Relaxed surfaces of Cu2HfI6 (P1)

Miller indices refer to the conventional cell with roughly a = 8.1 Å, b = 11.2 Å, c = 8.2 Å, alpha = 90.0°, beta = 104.7°, gamma = 62.5°. A slab's termination, or an adsorbate's site, needn't be the most stable one. Unless it was free, the lattice is the bulk crystal's, which may come from another functional.

A (100) slab (8 Cu, 4 Hf and 24 I atoms), relaxed in r2SCAN+D4 with the first 16 atoms held:
36
Lattice="8.2397 0 0 -0.0168 11.1391 0 0 0 25.8686" pbc="T T F"
Cu 3.983 0.152 9.982
Cu 8.108 10.98 9.98
I 2.059 5.452 10.574
I 6.178 5.683 10.594
I 0.237 2.011 11.345
I 4.331 9.115 11.33
I 4.249 2.218 11.395
I 0.114 8.932 11.415
I 2.305 0.005 14.529
I 6.315 0.216 14.459
I 2.177 6.919 14.453
I 6.375 7.107 14.569
I 4.121 3.458 15.301
I 0.001 3.68 15.274
Cu 1.942 8.976 15.89
Cu 6.034 9.306 15.888
I 4.233 3.343 7.483
I 0.115 7.793 7.498
I 0.217 3.562 7.59
I 4.351 7.567 7.581
I 2.059 0.112 8.327
I 6.166 11.024 8.338
Cu 3.992 5.388 8.93
Cu 8.092 5.746 8.934
Hf 2.269 2.783 9.45
Hf 6.384 8.355 9.464
Hf 4.338 0.777 16.409
Hf 0.205 6.342 16.417
Cu 6.054 3.388 16.941
Cu 1.912 3.745 16.938
I -0.004 9.019 17.528
I 4.113 9.25 17.547
I 2.291 1.562 18.279
I 6.425 5.555 18.308
I 6.306 1.337 18.377
I 2.183 5.793 18.374

A (110) slab (8 Cu, 4 Hf and 24 I atoms), relaxed in r2SCAN+D4 with the first 14 atoms held:
36
Lattice="8.2397 0 0 2.0444 10.2828 0 0 0 29.7157" pbc="T T F"
Cu 10.169 9.814 12.034
Cu 6.027 10.042 12.246
I 4.238 3.797 12.583
I 8.436 3.858 12.795
Hf 2.266 2.05 13.634
I 0.237 0.207 14.506
I 4.249 0.325 14.683
Cu 4.003 4.342 15.032
Cu 8.095 4.586 15.254
I 4.349 6.859 15.496
I 8.36 7.062 15.587
I 2.059 3.263 16.266
I 6.178 3.42 16.437
Hf 6.382 6.154 17.408
I 6.346 8.926 7.98
I 2.153 8.985 8.034
I 4.231 5.134 8.662
I 8.321 5.436 8.858
Cu 2.341 6.695 9.209
Cu 6.083 6.72 9.301
Hf 8.363 8.245 9.842
I 6.172 0.667 10.868
I 2.051 0.843 10.999
I 2.129 7.318 11.791
I 6.337 7.475 11.842
I 2.135 8.98 18.319
I 6.242 8.896 18.409
I 8.363 5.312 19.233
I 4.359 5.459 19.322
Cu 8.284 7.832 19.601
Cu 4.082 7.98 19.755
I 2.003 1.806 20.344
I 6.331 1.745 20.684
Hf 2.135 10.176 20.788
I 8.517 8.399 22.082
I 4.11 8.689 22.194

A (010) slab (8 Cu, 4 Hf and 24 I atoms), relaxed in r2SCAN+D4 with the first 16 atoms held:
36
Lattice="8.2397 0 0 2.0613 7.8134 0 0 0 33.1186" pbc="T T F"
Hf 4.328 6.549 12.831
I 4.238 0.214 14.236
I 0.196 0.026 14.351
I 4.121 4.335 14.7
I 8.239 4.212 14.896
Cu 6.064 5.811 15.412
Cu 1.917 5.662 15.706
I 2.176 2 17.413
I 6.392 1.992 17.615
Hf 8.444 4.003 17.79
I 6.41 6.033 17.961
I 2.181 5.999 18.182
Cu 1.929 2.343 19.89
Cu 6.027 2.199 20.166
I 8.227 3.771 20.682
I 4.107 3.694 20.892
I 2.011 7.249 7.482
I 6.409 7.169 7.649
I 4.337 3.245 7.849
I 8.247 3.264 8.087
Hf 6.275 1.383 8.309
Cu 2.036 7.433 10.007
Cu 6.21 7.384 10.18
I 2.117 0.971 10.978
I 6.268 1.038 11.035
I 2.334 5.209 11.263
I 6.329 5.153 11.409
I 2.224 0.091 21.167
I 8.305 7.778 21.295
Hf 4.237 1.514 22.798
Cu 1.967 0.267 23.821
Cu 6.442 0.289 23.939
I 6.267 2.834 24.235
I 2.217 2.778 24.294
I 6.255 6.992 24.645
I 2.166 6.808 24.932

A (120) slab (12 Cu, 6 Hf and 36 I atoms), relaxed in r2SCAN+D4 with the first 18 atoms held:
54
Lattice="8.2397 0 0 -4.1341 14.4738 0 0 0 30.0382" pbc="T T F"
I 0.004 6.733 12.851
Cu -0.114 13.39 12.966
I 4.124 6.821 13.057
Cu 1.946 5.15 13.253
Cu 3.978 13.483 13.282
I -2.058 11.827 13.458
Cu 6.044 5.234 13.553
I 2.061 11.872 13.685
I 4.366 0.824 14.671
I 0.137 0.95 14.855
I 2.298 4.44 15.716
I 6.31 4.449 15.929
Hf 4.328 6.467 15.931
I -1.94 8.507 15.942
Hf 2.265 13.701 15.937
I 2.258 8.448 16.155
I 4.237 11.984 17.034
I 0.214 12.116 17.187
I 2.187 12.517 7.289
I -1.967 12.56 7.648
I 4.254 2.941 7.924
I 0.105 3.094 8.257
Cu 0.297 12.247 8.906
Cu 4.035 12.29 8.976
Cu 2.368 3.998 9.192
Cu 6.101 3.966 9.293
I 6.372 6.533 9.326
I 2.177 6.56 9.405
I 4.326 10.124 10.345
I 0.121 10.178 10.429
Hf 0.145 4.974 10.54
Hf -1.916 12.129 10.57
I 0.073 14.284 10.623
I -3.977 14.215 10.803
I 2.158 3.166 11.728
I 6.362 3.273 11.859
I 6.248 1.016 18.226
I 2.127 1.128 18.178
Cu -2.036 7.702 18.361
Cu 2.013 7.743 18.624
Cu 4.122 13.924 18.672
I 4.192 6.142 18.811
I 0.069 6.015 18.876
Cu -0.064 14.009 18.908
I -1.797 9.676 19.961
I 2.033 9.644 20.297
Hf 2.112 0.927 20.916
Hf 0.044 7.72 21.034
I 4.384 13.171 21.099
I -0.025 13.416 21.372
I 3.981 2.83 21.495
I 0.075 2.522 21.755
I 1.906 6.531 22.611
I 6.226 6.813 22.562
